Relaxed structures: InGa3Se4

In InGa3Se4, one Ga atom in 18 (site 3 of 3) was replaced by Si or Cd. All runs used one cell of 48 atoms, in which the atoms and the lattice relaxed.

Si substituting for Ga (site 3 of 3) in InGa3Se4 (P63mc), 1 in 18, relaxed in r2SCAN+D3(BJ):
{"group": "P31m", "cell": {"a": 6.614, "c": 32.48}, "sites": [["Ga", "1a", 0, 0, 0.75], ["Ga", "2b", "1/3", "2/3", 0.6767], ["Ga", "2b", "1/3", "2/3", 0.7515], ["Ga", "3c", 0, 0.3333, 0.9189], ["Ga", "3c", 0, 0.3345, 0.4207], ["Ga", "3c", 0, 0.6666, 0.2512], ["Ga", "3c", 0, 0.6667, 0.1763], ["In", "3c", 0, 0.3333, 0.9992], ["In", "3c", 0, 0.3348, 0.501], ["Se", "1a", 0, 0, 0.3863], ["Se", "1a", 0, 0, 0.543], ["Se", "2b", "1/3", "2/3", 0.3858], ["Se", "2b", "1/3", "2/3", 0.544], ["Se", "3c", 0, 0.3166, 0.6419], ["Se", "3c", 0, 0.33, 0.7848], ["Se", "3c", 0, 0.3333, 0.2859], ["Se", "3c", 0, 0.3333, 0.1417], ["Se", "3c", 0, 0.6665, 0.8839], ["Se", "3c", 0, 0.6666, 0.0416], ["Si", "1a", 0, 0, 0.6751]]}

Si substituting for Ga (site 3 of 3) in InGa3Se4 (P63mc), 1 in 18, relaxed in rVV10:
{"group": "P31m", "cell": {"a": 6.78, "c": 32.393}, "sites": [["Ga", "1a", 0, 0, 0.7509], ["Ga", "2b", "1/3", "2/3", 0.6761], ["Ga", "2b", "1/3", "2/3", 0.7529], ["Ga", "3c", 0, 0.3332, 0.9183], ["Ga", "3c", 0, 0.3349, 0.4191], ["Ga", "3c", 0, 0.6666, 0.2523], ["Ga", "3c", 0, 0.6666, 0.1756], ["In", "3c", 0, 0.3332, 0.0004], ["In", "3c", 0, 0.3355, 0.5013], ["Se", "1a", 0, 0, 0.3842], ["Se", "1a", 0, 0, 0.5436], ["Se", "2b", "1/3", "2/3", 0.3834], ["Se", "2b", "1/3", "2/3", 0.5452], ["Se", "3c", 0, 0.3131, 0.6403], ["Se", "3c", 0, 0.3286, 0.7868], ["Se", "3c", 0, 0.3332, 0.2877], ["Se", "3c", 0, 0.3333, 0.1403], ["Se", "3c", 0, 0.6663, 0.8824], ["Se", "3c", 0, 0.6666, 0.0433], ["Si", "1a", 0, 0, 0.6742]]}

Cd substituting for Ga (site 3 of 3) in InGa3Se4 (P63mc), 1 in 18, spin-polarized, relaxed in r2SCAN+D3(BJ):
{"group": "P31m", "cell": {"a": 6.655, "c": 32.282}, "sites": [["Cd", "1a", 0, 0, 0.6728], ["Ga", "1a", 0, 0, 0.7528], ["Ga", "2b", "1/3", "2/3", 0.6753], ["Ga", "2b", "1/3", "2/3", 0.7511], ["Ga", "3c", 0, 0.3331, 0.4208], ["Ga", "3c", 0, 0.3333, 0.9184], ["Ga", "3c", 0, 0.6667, 0.1762], ["Ga", "3c", 0, 0.6667, 0.2516], ["In", "3c", 0, 0.3328, 0.5017], ["In", "3c", 0, 0.3333, 0.9992], ["Se", "1a", 0, 0, 0.3859], ["Se", "1a", 0, 0, 0.544], ["Se", "2b", "1/3", "2/3", 0.386], ["Se", "2b", "1/3", "2/3", 0.5436], ["Se", "3c", 0, 0.3333, 0.1417], ["Se", "3c", 0, 0.3333, 0.286], ["Se", "3c", 0, 0.337, 0.7865], ["Se", "3c", 0, 0.3607, 0.6407], ["Se", "3c", 0, 0.6666, 0.8838], ["Se", "3c", 0, 0.6667, 0.0414]]}

Cd substituting for Ga (site 3 of 3) in InGa3Se4 (P63mc), 1 in 18, spin-polarized, relaxed in rVV10:
{"group": "P31m", "cell": {"a": 6.813, "c": 32.226}, "sites": [["Cd", "1a", 0, 0, 0.6713], ["Ga", "1a", 0, 0, 0.7529], ["Ga", "2b", "1/3", "2/3", 0.6751], ["Ga", "2b", "1/3", "2/3", 0.7526], ["Ga", "3c", 0, 0.3331, 0.4193], ["Ga", "3c", 0, 0.3332, 0.9179], ["Ga", "3c", 0, 0.6667, 0.1754], ["Ga", "3c", 0, 0.6667, 0.2525], ["In", "3c", 0, 0.3328, 0.5019], ["In", "3c", 0, 0.3334, 0.0004], ["Se", "1a", 0, 0, 0.3835], ["Se", "1a", 0, 0, 0.5449], ["Se", "2b", "1/3", "2/3", 0.3837], ["Se", "2b", "1/3", "2/3", 0.5445], ["Se", "3c", 0, 0.3333, 0.1401], ["Se", "3c", 0, 0.3333, 0.2878], ["Se", "3c", 0, 0.3368, 0.7885], ["Se", "3c", 0, 0.3614, 0.6393], ["Se", "3c", 0, 0.6665, 0.8824], ["Se", "3c", 0, 0.6667, 0.0433]]}
